Relaxed point defects in GeSi3 (P-3m1)

Each is one defect in a periodic cell, named by the atoms that it adds and removes. Nearby atoms may have rearranged, and its site needn't be the most stable one. Unless it was free, the lattice is the bulk crystal's, which may come from another functional.

One interstitial Si atom (Ge54Si163, charge -1, atomic moments summing to 0.2 μB), loosely relaxed in r2SCAN+rVV10:
217
Lattice="11.6411 0 0 5.8206 10.0815 0 0 0 38.0181" pbc="T T T"
Ge 3.855 2.24 0.432
Ge 7.735 2.239 0.434
Ge 11.61 2.245 0.419
Ge 5.795 5.599 0.436
Ge 9.676 5.602 0.441
Ge 13.555 5.609 0.417
Ge 7.732 8.96 0.435
Ge 15.493 8.96 0.417
Ge 11.615 8.961 0.452
Ge 3.87 2.256 2.873
Ge 7.747 2.25 2.876
Ge 11.621 2.252 2.856
Ge 5.799 5.609 2.878
Ge 9.688 5.613 2.885
Ge 13.563 5.623 2.854
Ge 7.733 8.96 2.878
Ge 11.622 8.976 2.902
Ge 15.498 8.969 2.853
Ge 3.838 0.018 3.745
Ge 11.613 0.013 3.72
Ge 9.687 3.368 3.748
Ge 13.561 3.376 3.709
Ge 15.499 6.735 3.741
Ge 7.752 0.012 3.752
Ge 5.809 3.371 3.754
Ge 7.74 6.721 3.758
Ge 11.628 6.728 3.762
Si 7.781 0.012 6.146
Si 9.682 3.37 6.146
Si 13.558 3.463 6.092
Si 15.491 6.716 6.137
Si 9.785 10.047 6.137
Si 17.325 10.032 6.099
Si 5.805 3.376 6.154
Si 7.728 6.739 6.156
Si 11.642 6.718 6.162
Si 5.857 1.131 6.904
Si 9.677 1.132 6.91
Si 3.864 4.515 6.889
Si 7.744 4.491 6.899
Si 11.612 4.477 6.909
Si 5.754 7.812 6.888
Si 9.676 7.831 6.921
Si 13.572 7.844 6.898
Si 3.03 1.882 7.333
Si 7.622 9.809 7.317
Si 3.88 4.484 9.246
Si 5.807 7.824 9.246
Si 5.835 1.111 9.26
Si 9.689 1.105 9.259
Si 7.753 4.478 9.258
Si 11.639 4.476 9.258
Si 9.716 7.832 9.272
Si 13.581 7.834 9.252
Si 1.935 1.109 9.364
Si 3.902 2.245 10.016
Si 7.759 2.232 10.028
Si 11.612 2.235 10.011
Si 5.809 5.595 10.034
Si 9.697 5.589 10.03
Si 13.582 5.593 10.022
Si 7.753 8.918 10.025
Si 15.518 8.943 10.025
Si 11.651 8.952 10.031
Si 3.909 2.234 12.393
Si 7.766 2.236 12.382
Si 11.657 2.22 12.37
Si 5.827 5.588 12.388
Si 9.704 5.585 12.383
Si 13.583 5.589 12.375
Si 7.768 8.925 12.398
Si 11.644 8.953 12.382
Si 15.526 8.952 12.377
Si 1.955 3.344 13.138
Si 9.713 3.342 13.144
Si 3.882 6.709 13.142
Si 11.642 6.709 13.144
Si 5.83 10.06 13.143
Si 9.701 10.069 13.147
Si 13.584 10.073 13.144
Si 5.832 3.354 13.167
Si 7.764 6.694 13.168
Si 9.711 3.35 15.5
Si 1.946 3.353 15.492
Si 5.833 3.356 15.513
Si 3.885 6.715 15.495
Si 7.767 6.701 15.516
Si 11.647 6.714 15.498
Si 5.825 10.075 15.496
Si 9.707 10.072 15.497
Si 13.587 10.076 15.498
Si 1.944 1.112 16.263
Si 5.825 1.111 16.269
Si 9.705 1.109 16.27
Si 3.884 4.473 16.265
Si 7.772 4.465 16.285
Si 11.647 4.471 16.266
Si 5.824 7.832 16.266
Si 9.705 7.831 16.269
Si 13.585 7.834 16.265
Si 1.945 1.115 18.617
Si 5.827 1.113 18.621
Si 9.705 1.113 18.622
Si 3.885 4.475 18.618
Si 7.771 4.47 18.631
Si 11.646 4.474 18.619
Si 5.826 7.833 18.618
Si 9.707 7.833 18.621
Si 13.586 7.835 18.618
Si 3.884 2.233 19.386
Si 7.764 2.23 19.395
Si 11.644 2.233 19.387
Si 5.825 5.591 19.387
Si 9.706 5.593 19.394
Si 13.584 5.594 19.388
Si 7.764 8.954 19.385
Si 11.644 8.953 19.389
Si 15.525 8.952 19.388
Si 3.884 2.235 21.739
Si 7.764 2.233 21.746
Si 11.645 2.235 21.74
Si 5.824 5.595 21.74
Si 9.705 5.596 21.745
Si 13.585 5.596 21.741
Si 7.764 8.957 21.738
Si 11.645 8.956 21.742
Si 15.525 8.956 21.741
Si 1.942 3.354 22.51
Si 5.821 3.354 22.51
Si 9.703 3.354 22.512
Si 3.883 6.714 22.511
Si 7.761 6.716 22.509
Si 11.643 6.715 22.512
Si 5.822 10.075 22.51
Si 9.702 10.075 22.51
Si 13.583 10.074 22.513
Si 1.942 3.355 24.862
Si 5.822 3.355 24.862
Si 9.703 3.355 24.863
Si 3.882 6.715 24.863
Si 7.763 6.715 24.861
Si 11.644 6.715 24.863
Si 5.822 10.076 24.863
Si 9.703 10.076 24.862
Si 13.583 10.074 24.865
Si 1.94 1.112 25.631
Si 5.82 1.113 25.63
Si 9.7 1.112 25.632
Si 3.88 4.473 25.632
Si 7.76 4.473 25.63
Si 11.641 4.473 25.631
Si 5.82 7.833 25.63
Si 9.7 7.834 25.63
Si 13.581 7.832 25.634
Si 1.939 1.112 27.983
Si 5.819 1.113 27.982
Si 9.7 1.113 27.983
Si 3.879 4.473 27.985
Si 7.759 4.474 27.982
Si 11.64 4.472 27.983
Si 5.819 7.833 27.982
Si 9.699 7.834 27.982
Si 13.581 7.834 27.986
Si 3.877 2.231 28.753
Si 7.757 2.232 28.75
Si 11.638 2.23 28.754
Si 5.817 5.592 28.754
Si 9.697 5.592 28.751
Si 13.577 5.591 28.753
Si 7.756 8.952 28.753
Si 11.637 8.952 28.751
Si 15.519 8.952 28.754
Si 3.873 2.23 31.108
Si 7.753 2.231 31.104
Si 11.634 2.23 31.108
Si 5.812 5.591 31.109
Si 9.693 5.592 31.104
Si 13.573 5.591 31.108
Si 7.753 8.951 31.107
Si 11.633 8.953 31.104
Si 15.514 8.952 31.107
Si 5.811 3.349 31.871
Si 13.572 3.349 31.871
Si 9.69 3.35 31.866
Si 7.751 6.71 31.871
Si 11.63 6.712 31.866
Si 15.51 6.71 31.871
Si 9.691 10.07 31.87
Si 13.571 10.072 31.866
Si 17.452 10.071 31.87
Ge 5.808 3.352 34.27
Ge 9.686 3.354 34.264
Ge 13.568 3.351 34.269
Ge 7.748 6.713 34.269
Ge 11.622 6.715 34.263
Ge 15.505 6.713 34.269
Ge 9.688 10.072 34.269
Ge 13.565 10.076 34.263
Ge 17.451 10.073 34.268
Ge 1.927 1.11 35.144
Ge 5.804 1.111 35.145
Ge 9.684 1.112 35.131
Ge 3.865 4.471 35.141
Ge 7.746 4.472 35.143
Ge 11.624 4.474 35.135
Ge 5.804 7.831 35.139
Ge 9.684 7.834 35.147
Ge 13.559 7.836 35.131
Ge 1.915 1.119 37.585
Ge 5.797 1.116 37.587
Ge 9.674 1.12 37.571
Ge 3.857 4.481 37.581
Ge 7.738 4.481 37.585
Ge 11.615 4.487 37.574
Ge 5.797 7.838 37.579
Ge 9.677 7.843 37.59
Ge 13.551 7.848 37.571
